Relaxed structures: Fm-3m Cu(111) on P-3m1 SnS2(0001)

9 cells of Cu(111) on 4 of SnS2(0001), with [1-10] along [11-20]; the film is strained by −3.2% and −3.2% in the plane and +1.9% along its normal. The learned potential PET-MAD placed the film on the substrate, for up to three pairs of terminations. DFT then relaxed up to 6 Å on each side of the interface, with the rest of the substrate held and the rest of the film rigid, and the same atoms of each slab alone.

The interface (Cu54S32Sn16), relaxed in r2SCAN+rVV10:
102
Lattice="7.3279 0 0 -3.6639 6.3461 0 0 0 48" pbc="T T F"
S 1.834 1.06 7.41
S 5.498 1.06 7.41
S 0.002 4.234 7.41
S 3.666 4.234 7.41
Sn 0.002 0.003 8.875
Sn 3.666 0.003 8.875
Sn -1.83 3.176 8.875
Sn 1.834 3.176 8.875
S 0 2.118 10.338
S 3.664 2.118 10.338
S -1.832 5.291 10.338
S 1.832 5.291 10.338
S 1.832 1.058 13.335
S 5.496 1.058 13.335
S 0 4.231 13.335
S 3.664 4.231 13.335
Sn 0 0 14.799
Sn 3.664 0 14.799
Sn -1.832 3.173 14.799
Sn 1.832 3.173 14.799
S 0 2.115 16.262
S 3.664 2.115 16.262
S -1.832 5.288 16.262
S 1.832 5.288 16.262
S 1.832 1.058 19.263
S 5.496 1.058 19.263
S 0 4.231 19.263
S 3.664 4.231 19.263
Sn 0 0 20.727
Sn 3.664 0 20.727
Sn -1.832 3.173 20.727
Sn 1.832 3.173 20.727
S 0 2.115 22.191
S 3.664 2.115 22.191
S -1.832 5.288 22.191
S 1.832 5.288 22.191
S 1.801 1.071 25.118
S 5.517 1.071 25.115
S -0.004 4.246 25.071
S 3.66 4.259 25.124
Sn 3.659 0.019 26.495
Sn -1.832 3.194 26.546
Sn 1.823 3.194 26.548
Sn 7.322 0.008 26.617
S 3.657 2.119 28.116
S -0.01 2.132 28.311
S -1.792 5.319 28.274
S 1.772 5.321 28.278
Cu -0.013 4.461 30.111
Cu 2.42 0.23 30.213
Cu 4.878 0.23 30.217
Cu -0.017 0.24 30.288
Cu -1.237 2.345 30.267
Cu 1.208 2.345 30.267
Cu 3.65 2.339 30.283
Cu -2.466 4.459 30.27
Cu 2.437 4.459 30.275
Cu 2.421 1.632 32.324
Cu 4.874 1.633 32.323
Cu -1.231 3.758 32.31
Cu 1.198 3.757 32.313
Cu 3.65 3.756 32.332
Cu -0.017 5.867 32.284
Cu -0.017 1.639 32.378
Cu -2.46 5.874 32.356
Cu 2.428 5.875 32.358
Cu 1.212 0.934 34.446
Cu 3.651 0.932 34.417
Cu 6.089 0.934 34.446
Cu 2.429 3.048 34.424
Cu 4.872 3.047 34.423
Cu -0.013 3.053 34.43
Cu -1.232 5.163 34.416
Cu 1.204 5.163 34.417
Cu 3.65 5.159 34.442
Cu -0.019 0.231 36.53
Cu 2.423 0.231 36.53
Cu 4.866 0.231 36.53
Cu -1.241 2.346 36.53
Cu 1.202 2.346 36.53
Cu 3.645 2.346 36.53
Cu -2.462 4.462 36.53
Cu -0.02 4.462 36.53
Cu 2.423 4.462 36.53
Cu -0.024 1.634 38.599
Cu 2.419 1.634 38.599
Cu 4.861 1.634 38.599
Cu -1.245 3.749 38.599
Cu 1.197 3.749 38.599
Cu 3.64 3.749 38.599
Cu -2.466 5.865 38.599
Cu -0.024 5.865 38.599
Cu 2.419 5.865 38.599
Cu 1.198 0.929 40.674
Cu 3.641 0.929 40.674
Cu 6.084 0.929 40.674
Cu -0.023 3.044 40.674
Cu 2.42 3.044 40.674
Cu 4.862 3.044 40.674
Cu -1.244 5.16 40.674
Cu 1.198 5.16 40.674
Cu 3.641 5.16 40.674

The strained slab of Fm-3m Cu(111) alone (Cu54), relaxed in r2SCAN+rVV10:
54
Lattice="7.3279 0 0 -3.6639 6.3461 0 0 0 24" pbc="T T F"
Cu -0.012 0.23 6.752
Cu 2.431 0.23 6.752
Cu 4.873 0.23 6.752
Cu -1.233 2.346 6.752
Cu 1.209 2.346 6.752
Cu 3.652 2.346 6.752
Cu -2.455 4.461 6.752
Cu -0.012 4.461 6.752
Cu 2.431 4.461 6.752
Cu -0.01 1.639 8.841
Cu 2.433 1.639 8.841
Cu 4.876 1.639 8.841
Cu -1.231 3.754 8.841
Cu 1.212 3.754 8.841
Cu 3.654 3.754 8.841
Cu -2.452 5.87 8.841
Cu -0.01 5.87 8.841
Cu 2.433 5.87 8.841
Cu 1.213 0.933 10.937
Cu 3.655 0.933 10.937
Cu 6.098 0.933 10.937
Cu -0.008 3.048 10.937
Cu 2.434 3.048 10.937
Cu 4.877 3.048 10.937
Cu -1.23 5.163 10.937
Cu 1.213 5.163 10.937
Cu 3.655 5.163 10.937
Cu -0.017 0.232 13.034
Cu 2.426 0.232 13.034
Cu 4.868 0.232 13.034
Cu -1.238 2.348 13.034
Cu 1.204 2.348 13.034
Cu 3.647 2.348 13.034
Cu -2.46 4.463 13.034
Cu -0.017 4.463 13.034
Cu 2.426 4.463 13.034
Cu -0.021 1.635 15.103
Cu 2.421 1.635 15.103
Cu 4.864 1.635 15.103
Cu -1.242 3.75 15.103
Cu 1.2 3.75 15.103
Cu 3.643 3.75 15.103
Cu -2.464 5.866 15.103
Cu -0.021 5.866 15.103
Cu 2.421 5.866 15.103
Cu 1.201 0.93 17.177
Cu 3.643 0.93 17.177
Cu 6.086 0.93 17.177
Cu -0.02 3.045 17.177
Cu 2.422 3.045 17.177
Cu 4.865 3.045 17.177
Cu -1.242 5.161 17.177
Cu 1.201 5.161 17.177
Cu 3.643 5.161 17.177
